Relaxed structures: R-3m RbTmO2(10-11) on I-42d CuGaSe2(110)

2 cells of RbTmO2(10-11) on 1 of CuGaSe2(110), with [1-210] along [1-11]; the film is strained by +2.9% and −4.6% in the plane and −0.2% along its normal. The learned potential PET-MAD placed the film on the substrate, for up to three pairs of terminations. DFT then relaxed up to 6 Å on each side of the interface, with the rest of the substrate held and the rest of the film rigid, and the same atoms of each slab alone.

The interface (12 Cu, 12 Ga, 28 O, 14 Rb, 24 Se and 14 Tm atoms), relaxed in r2SCAN+rVV10:
104
Lattice="6.7912 0 0 -2.1829 6.4309 0 0 0 60.48" pbc="T T F"
Se 3.39 2.473 7.529
Se -1.146 5.7 7.87
Ga 3.076 0.388 8.449
Cu 5.298 3.41 8.474
Cu 2.5 3.028 9.67
Ga 6.724 0.004 9.868
Se 0.098 2.423 9.883
Se 2.306 5.522 9.879
Se 3.437 2.401 11.814
Ga -1.067 3.226 11.838
Cu 1.205 6.423 11.824
Se -1.071 5.647 11.858
Cu 0 0 13.817
Se 0.021 2.399 13.832
Ga 2.304 3.215 13.817
Se 2.343 5.639 13.802
Ga 3.396 0 15.795
Se 3.435 2.424 15.81
Cu -1.091 3.215 15.795
Se -1.07 5.615 15.78
Ga 0 0 17.773
Se 0.039 2.424 17.757
Cu 2.304 3.215 17.773
Se 2.326 5.615 17.788
Se 3.417 2.399 19.735
Cu 3.396 0 19.751
Ga -1.091 3.215 19.751
Se -1.052 5.639 19.766
Cu 0 0 21.729
Se 0.021 2.399 21.744
Ga 2.304 3.215 21.729
Se 2.343 5.639 21.713
Ga 3.396 0 23.706
Se 3.435 2.424 23.722
Cu -1.091 3.215 23.706
Se -1.07 5.615 23.691
Se 0.078 2.426 25.602
Ga 0.008 0.019 25.655
Se 2.341 5.625 25.745
Cu 2.356 3.205 25.762
Ga 5.689 3.17 27.572
Se -0.936 5.604 27.57
Se 3.403 2.412 27.795
Cu 1.452 6.423 27.872
Cu 6.164 0.075 28.71
Se 0.014 2.274 29.481
Ga 2.258 3.205 29.868
Se 2.265 5.627 30.026
Rb -0.959 5.223 30.926
O 2.528 2.551 31.563
O -0.943 2.996 32.357
Tm 4.241 1.683 32.76
Tm 0.721 1.783 32.843
O 5.948 0.441 33.499
O 2.466 0.485 33.522
Rb 2.168 4.718 33.547
Rb -1.218 4.739 34.258
O 4.143 2.436 34.786
O 0.795 2.5 34.839
Tm 2.484 1.23 35.627
Tm 5.863 1.223 35.655
O 2.02 6.428 36.432
O 0.78 0.025 36.457
Rb 0.521 4.202 37.081
Rb 3.916 4.202 37.081
O 2.44 2.081 37.729
O 5.835 2.081 37.729
Tm 0.78 0.77 38.535
Tm 4.176 0.77 38.535
O 0.333 5.888 39.342
O 3.729 5.888 39.342
Rb -1.144 3.766 39.989
Rb 2.251 3.766 39.989
O 0.775 1.645 40.637
O 4.17 1.645 40.637
Tm 2.511 0.334 41.443
Tm 5.907 0.334 41.443
O -1.332 5.452 42.25
O 2.064 5.452 42.25
Rb 0.586 3.33 42.897
Rb 3.982 3.33 42.897
O 2.506 1.209 43.545
O 5.901 1.209 43.545
Tm -1.337 6.328 44.351
Tm 2.059 6.328 44.351
O 0.399 5.016 45.158
O 3.795 5.016 45.158
Rb 2.317 2.894 45.805
Rb 5.713 2.894 45.805
O 0.826 0.682 46.506
O 4.222 0.684 46.497
Tm 0.362 5.856 47.319
Tm 3.742 5.863 47.321
O -1.34 4.566 48.132
O 2.065 4.534 48.153
Rb 0.654 2.322 49.089
Rb 4.043 2.327 49.057
O 2.528 0.177 49.461
O 5.858 0.195 49.48
Tm -1.351 5.331 50.186
Tm 2.042 5.223 50.25
O 0.273 4.22 51.141
O 3.787 4.239 51.156
Rb 5.423 2.968 52.815

The strained slab of R-3m RbTmO2(10-11) alone (28 O, 14 Rb and 14 Tm atoms), relaxed in r2SCAN+rVV10:
56
Lattice="6.7912 0 0 -2.1829 6.4309 0 0 0 35.84" pbc="T T F"
Rb 0.804 4.305 7.019
O -0.833 2.778 8.426
O 2.44 2.76 8.412
Tm 0.789 1.677 9.331
Tm 4.188 1.789 9.266
O 2.554 0.397 9.986
O 5.881 0.426 10.019
Rb -1.24 4.708 10.397
Rb 2.184 4.704 10.444
O 0.785 2.431 11.317
O 4.165 2.461 11.295
Tm 2.494 1.171 12.118
Tm 5.875 1.181 12.12
O -1.379 6.39 12.908
O 2.017 6.391 12.916
Rb 0.529 4.153 13.561
Rb 3.925 4.153 13.561
O 2.448 2.032 14.209
O 5.844 2.032 14.209
Tm 0.789 0.721 15.015
Tm 4.185 0.721 15.015
O 0.342 5.839 15.822
O 3.737 5.839 15.822
Rb -1.136 3.717 16.469
Rb 2.26 3.717 16.469
O 0.784 1.596 17.117
O 4.179 1.596 17.117
Tm 2.52 0.285 17.923
Tm 5.915 0.285 17.923
O -1.323 5.403 18.73
O 2.073 5.403 18.73
Rb 0.595 3.281 19.377
Rb 3.991 3.281 19.377
O 2.514 1.16 20.025
O 5.91 1.16 20.025
Tm -1.328 6.28 20.831
Tm 2.068 6.28 20.831
O 0.408 4.967 21.638
O 3.803 4.967 21.638
Rb 2.326 2.845 22.285
Rb 5.721 2.845 22.285
O 0.835 0.633 22.986
O 4.231 0.635 22.978
Tm 0.37 5.807 23.799
Tm 3.75 5.814 23.801
O -1.331 4.517 24.612
O 2.074 4.485 24.633
Rb 4.052 2.278 25.537
Rb 0.663 2.274 25.569
O 2.537 0.128 25.941
O 5.867 0.146 25.96
Tm 2.051 5.175 26.731
Tm -1.343 5.282 26.666
O 0.282 4.171 27.621
O 3.796 4.19 27.636
Rb 5.431 2.919 29.295
